Relaxed point defects in Ag2CNSClO4 (C2/c)

Each is one defect in a periodic cell, named by the atoms that it adds and removes. Nearby atoms may have rearranged, and its site needn't be the most stable one. Unless it was free, the lattice is the bulk crystal's, which may come from another functional.

One interstitial Ga atom (Ag24C12Cl12GaN12O48S12, charge +3), loosely relaxed in r2SCAN:
121
Lattice="-7.6047 7.1507 0.0504 -7.6047 -7.1507 0.0504 -6.2969 0 17.0568" pbc="T T T"
N -9.46 -3.589 0.097
N -1.693 -1.107 0.128
N -9.302 1.225 0.117
C -8.528 -3.56 0.815
C -8.61 1.237 1.068
C -8.6 6.046 1.125
O -4.097 -3.25 1.475
S -7.158 -3.509 1.718
Ag -6.901 3.644 1.946
O -12.104 -1.941 2.01
Ag -6.532 -1.062 2.07
Ag -13.953 1.071 2.077
O -4.554 1.926 2.232
S -7.624 1.25 2.392
S -7.602 6.029 2.444
O -9.954 -1.07 2.455
O -9.886 -5.851 2.553
O -11.609 1.846 2.705
Cl -11.422 3.304 2.801
O -3.994 -0.287 2.897
Cl -3.625 1.088 2.912
Cl -11.121 -1.654 2.996
O -10.043 3.547 3.182
O -10.632 -3.044 3.557
Ag -7.975 -4.387 3.787
O -12.317 3.834 3.807
O -11.667 -0.958 4.115
Ag -9.342 1.058 4.171
Ag -9.242 5.758 4.302
O -3.692 1.49 4.437
O -6.439 -0.949 4.621
O -5.811 3.69 4.616
Ga -11.576 -3.86 4.93
O -13.635 1.229 4.865
O -8.108 3.501 5.142
O -8.677 -1.528 5.165
O -15.911 1.176 5.536
O -6.931 -3.061 5.595
Cl -7.297 -1.64 5.558
O -6.641 1.731 5.706
Cl -6.844 3.147 5.667
O -14.563 -0.764 5.766
Cl -14.559 0.684 5.844
S -10.769 1.288 6.173
S -10.873 5.659 6.154
Ag -12.218 3.41 6.457
O -7.106 -1.08 6.882
Ag -11.851 -0.786 6.95
O -6.55 3.771 6.909
Ag -4.956 0.063 7.022
S -11.368 -3.408 7.111
O -14.167 1.094 7.167
C -9.689 1.401 7.417
C -9.761 -3.597 7.477
C -9.899 5.762 7.484
N -8.706 -3.716 7.953
N -8.932 1.476 8.311
N -16.819 -1.306 8.486
Ag -14.307 3.567 8.621
Ag -14.702 -1.138 8.833
Ag -6.867 1.393 8.814
N -12.212 3.593 8.814
N -4.75 1.148 8.896
N -12.55 -1.111 9.066
C -11.579 -5.934 9.835
C -11.497 3.612 9.752
O -7.339 -1.412 9.897
C -11.729 -1.099 9.915
O -14.86 -3.591 10.012
O -14.897 1.106 9.957
Ag -17.04 -1.063 10.929
Ag -9.485 1.325 10.926
S -10.503 3.652 11.05
S -10.516 -5.845 11.065
Ag -9.533 -3.401 11.082
S -10.577 -1.081 11.075
Cl -6.924 -0.934 11.197
O -7.119 0.523 11.246
Cl -14.502 1.55 11.277
Cl -14.4 -3.259 11.352
O -5.529 -1.211 11.426
O -14.734 2.995 11.354
O -13.012 -3.615 11.504
O -14.558 -1.822 11.539
O -13.103 1.293 11.508
O -7.743 -1.541 12.224
O -15.212 -3.963 12.319
O -15.309 0.882 12.275
Ag -12.295 3.786 12.812
Ag -12.291 -5.795 12.867
Ag -12.296 -0.886 12.91
O -16.911 -1.542 13.433
O -9.341 0.802 13.438
O -9.408 -3.948 13.479
O -11.562 1.252 14.146
O -11.545 5.912 14.114
O -9.935 2.954 14.243
O -11.623 -3.616 14.261
O -10.071 -1.832 14.324
O -17.61 0.547 14.311
Cl -17.767 -0.905 14.413
Cl -10.163 1.519 14.391
Cl -10.238 -3.28 14.465
S -14.065 -5.91 14.64
S -14.108 3.694 14.563
S -14.072 -1.057 14.679
Ag -15.101 -3.425 14.79
Ag -7.598 -1.065 14.774
Ag -15.176 1.352 14.796
O -17.373 -1.318 15.742
O -9.798 1.126 15.735
O -9.804 -3.662 15.789
C -13.021 -6.062 15.891
C -13.034 -0.968 15.944
C -13.133 3.636 15.873
N -19.878 0.969 16.848
N -12.443 3.592 16.834
N -12.293 -0.888 16.861
Ag -10.29 3.589 16.899
Ag -10.15 -1.123 16.976
Ag -17.752 1.206 16.985

One interstitial Ga atom (Ag24C12Cl12GaN12O48S12, charge +1), loosely relaxed in r2SCAN:
121
Lattice="-7.6047 7.1507 0.0504 -7.6047 -7.1507 0.0504 -6.2969 0 17.0568" pbc="T T T"
N -8.892 -3.649 0.136
N -1.626 -0.957 0.163
N -9.146 1.088 0.181
C -8.327 -3.66 1.167
C -8.531 0.874 1.168
C -8.606 6.3 1.21
O -4.356 -3.273 1.471
O -12.03 -0.751 1.543
O -4.507 1.62 1.475
Ga -5.77 3.27 1.643
Ag -6.324 -1.481 2.087
O -11.533 -2.973 2.169
Ag -13.821 1.263 2.184
S -7.637 0.647 2.515
S -7.496 -3.677 2.584
Cl -11.488 -1.537 2.617
S -15.297 -0.763 2.614
O -4.046 -0.355 2.69
Cl -3.93 1.084 2.748
O -11.365 1.974 2.798
Cl -11.383 3.432 2.769
O -10.153 -5.701 2.856
O -10.111 -1.241 2.862
O -10.029 3.936 2.871
Ag -7.701 3.646 2.982
O -12.278 -1.394 3.802
O -4.685 1.628 3.839
O -12.167 3.933 3.871
Ag -9.16 -3.681 4.416
Ag -9.247 0.847 4.36
Ag -9.3 6.154 4.416
O -6.163 -0.831 4.883
O -13.68 1.508 4.883
O -8.399 3.431 5.289
O -13.707 -3.196 5.457
O -8.318 -5.873 5.576
O -8.378 -1.235 5.627
O -6.771 -2.957 5.739
O -14.421 -0.533 5.831
Cl -6.973 -1.514 5.859
Cl -14.539 0.923 5.888
O -6.83 1.78 5.987
Cl -7.15 3.201 6.036
S -10.824 -3.708 6.244
S -10.912 1.02 6.182
S -10.919 5.895 6.233
Ag -4.388 1.08 6.448
Ag -11.961 3.39 6.377
Ag -11.997 -1.373 6.471
O -6.594 -1.112 7.194
O -14.146 1.369 7.201
O -7.342 3.603 7.396
C -9.767 -3.659 7.504
C -9.896 1.014 7.478
C -9.859 5.97 7.493
N -9.041 -3.621 8.431
N -9.191 1.024 8.421
N -16.731 -1.146 8.465
Ag -14.54 -1.191 8.63
Ag -14.466 3.616 8.636
Ag -6.992 1.049 8.652
N -12.279 3.609 8.687
N -12.373 -1.301 8.793
N -4.794 1.21 8.779
C -11.563 3.628 9.625
C -11.642 -5.911 9.734
C -11.633 -1.261 9.711
O -7.345 -1.367 10.045
O -14.95 0.976 10.059
O -7.326 3.294 10.07
Ag -9.511 1.287 10.736
Ag -9.451 -3.481 10.798
Ag -17.114 -1.066 10.832
S -10.565 3.647 10.927
S -10.579 -5.878 10.988
S -10.594 -1.183 10.981
Cl -6.857 -0.909 11.328
Cl -14.461 1.471 11.322
O -14.605 2.931 11.338
Cl -14.514 -3.304 11.38
O -14.705 -1.854 11.351
O -7.017 0.538 11.4
O -13.065 1.147 11.494
O -13.057 5.923 11.521
O -13.113 -3.572 11.626
O -15.322 -3.871 12.442
O -7.622 -1.535 12.385
O -15.249 0.908 12.398
Ag -12.336 3.796 12.713
Ag -12.249 -5.723 12.826
Ag -12.313 -1.069 12.784
O -9.356 0.827 13.219
O -9.228 -3.896 13.387
O -16.919 -1.494 13.4
O -10.119 2.902 14.062
O -11.432 -3.581 14.207
O -19.117 -1.219 14.24
O -11.534 1.011 14.155
Cl -10.164 1.454 14.236
O -9.874 -1.809 14.311
O -17.598 0.595 14.29
Cl -10.039 -3.258 14.4
Cl -17.732 -0.854 14.403
S -13.937 -5.93 14.647
S -14.003 -1.082 14.639
S -13.898 3.653 14.69
Ag -14.827 -3.486 14.827
Ag -7.457 -1.08 14.909
Ag -15.107 1.351 14.921
O -9.617 1.132 15.545
O -17.267 -1.236 15.728
O -17.196 3.466 15.761
C -12.735 3.565 15.816
C -12.918 -5.887 15.935
C -12.96 -1.114 15.905
Ag -17.245 -3.531 16.565
N -11.899 3.497 16.658
N -12.222 -1.125 16.826
N -19.795 1.303 16.912
Ag -10.069 -1.046 16.961
Ag -17.609 1.286 17.033

One interstitial Ga atom (Ag24C12Cl12GaN12O48S12, charge +2, atomic moments summing to 0.8 μB), loosely relaxed in r2SCAN:
121
Lattice="-7.6047 7.1507 0.0504 -7.6047 -7.1507 0.0504 -6.2969 0 17.0568" pbc="T T T"
N -8.923 -3.629 0.172
N -1.634 -1.062 0.165
N -9.197 1.143 0.153
C -8.575 1.03 1.148
C -8.353 -3.623 1.199
C -8.581 6.108 1.193
O -4.451 1.622 1.45
O -4.365 -3.302 1.469
O -12.031 -0.78 1.487
Ga -5.551 3.247 1.596
O -11.504 -2.978 2.198
Ag -6.378 -1.401 2.182
Ag -13.927 1.219 2.277
S -7.668 0.911 2.518
S -7.616 6.106 2.527
S -7.512 -3.629 2.612
Cl -11.457 -1.497 2.584
O -4.056 -0.371 2.657
Cl -3.875 1.053 2.741
Cl -11.351 3.403 2.745
O -10.072 -1.212 2.768
O -2.487 1.374 2.771
O -11.327 1.946 2.771
Ag -7.615 3.51 2.823
O -9.985 3.906 2.798
O -12.209 -1.324 3.784
O -4.618 1.64 3.813
O -12.091 3.906 3.873
Ag -9.307 0.811 4.401
Ag -9.238 6.029 4.431
Ag -9.164 -3.691 4.458
O -6.172 -0.845 4.771
O -13.662 1.441 4.79
O -8.368 3.386 5.169
O -13.692 -3.213 5.334
O -8.314 -5.926 5.45
O -8.374 -1.245 5.559
O -6.751 -2.948 5.705
Cl -6.962 -1.506 5.787
O -14.414 -0.564 5.809
Cl -14.539 0.893 5.81
O -6.801 1.774 5.931
Cl -7.127 3.193 5.945
S -10.96 1.006 6.233
S -10.91 5.906 6.228
S -10.842 -3.712 6.268
Ag -11.955 3.402 6.411
Ag -12.029 -1.402 6.537
Ag -4.38 1.072 6.518
O -6.569 -1.052 7.096
O -14.171 1.402 7.101
O -7.327 3.643 7.285
C -9.766 -3.652 7.515
C -9.908 1.01 7.503
C -9.854 5.981 7.494
N -9.024 -3.604 8.429
N -9.182 1.031 8.43
N -16.724 -1.133 8.464
Ag -14.466 3.65 8.649
Ag -14.548 -1.173 8.662
Ag -7.002 1.087 8.672
N -12.295 3.628 8.71
N -12.393 -1.295 8.838
N -4.817 1.212 8.818
C -11.567 3.641 9.639
C -11.642 -1.261 9.747
C -11.652 -5.907 9.762
O -7.331 -1.331 10.05
O -14.915 1.026 10.051
O -7.315 3.336 10.055
Ag -9.523 1.28 10.746
Ag -9.441 -3.483 10.799
Ag -17.116 -1.062 10.84
S -10.555 3.652 10.929
S -10.572 -5.873 11
S -10.592 -1.19 11.007
Cl -6.845 -0.903 11.343
Cl -14.443 1.484 11.335
Cl -14.52 -3.295 11.385
O -14.707 -1.843 11.392
O -6.993 0.543 11.446
O -14.575 2.945 11.39
O -13.055 1.141 11.527
O -13.05 5.91 11.54
O -13.122 -3.572 11.644
O -15.341 -3.884 12.427
O -7.623 -1.543 12.385
O -15.257 0.901 12.384
Ag -12.344 3.8 12.72
Ag -12.262 -5.71 12.835
Ag -12.333 -1.093 12.805
O -9.389 0.816 13.243
O -9.22 -3.887 13.412
O -16.932 -1.476 13.445
O -10.19 2.88 14.084
O -11.426 -3.588 14.243
O -11.567 0.963 14.188
O -19.14 -1.213 14.262
O -17.643 0.623 14.296
Cl -10.205 1.426 14.261
Cl -10.033 -3.263 14.429
O -9.877 -1.81 14.354
Cl -17.762 -0.826 14.425
S -13.941 -5.916 14.684
S -14.005 -1.073 14.703
S -13.884 3.665 14.742
Ag -14.745 -3.481 14.793
Ag -15.125 1.348 14.848
Ag -7.512 -1.021 14.853
O -9.648 1.123 15.571
O -17.306 -1.174 15.767
O -17.183 3.457 15.79
C -12.759 3.586 15.888
C -12.987 -5.901 16.021
C -13.001 -1.077 16
Ag -17.199 -3.467 16.406
N -11.908 3.534 16.725
N -12.292 -1.059 16.946
Ag -10.107 -1.089 16.968
N -19.909 1.267 17.034
Ag -17.7 1.331 17.027
